Relaxed point defects in LiMgSb (P63mc)

Each is one defect in a periodic cell, named by the atoms that it adds and removes. Nearby atoms may have rearranged, and its site needn't be the most stable one. Unless it was free, the lattice is the bulk crystal's, which may come from another functional.

One interstitial H atom (HLi6Mg6Sb6), relaxed in r2SCAN+rVV10 with the lattice free:
19
Lattice="0 0.0002 7.6561 6.9608 4.0186 0.0001 0 8.0372 0.0001" pbc="T T T"
H 2.319 3.991 0.462
Li 4.64 8.009 1.315
Li 6.959 12.027 1.315
Li 2.319 3.991 2.2
Sb 0.01 2.658 2.768
Sb 2.319 6.657 2.768
Sb 4.628 10.695 2.768
Mg 4.695 5.362 3.671
Mg 2.319 9.285 3.671
Mg 6.905 9.381 3.671
Li 2.319 3.99 5.303
Li 4.64 8.01 5.577
Li 6.96 12.028 5.577
Sb 4.866 5.461 6.55
Sb 2.319 9.087 6.549
Sb 6.733 9.48 6.55
Mg 0.549 2.969 7.631
Mg 4.09 2.969 7.631
Mg 2.319 6.036 7.631
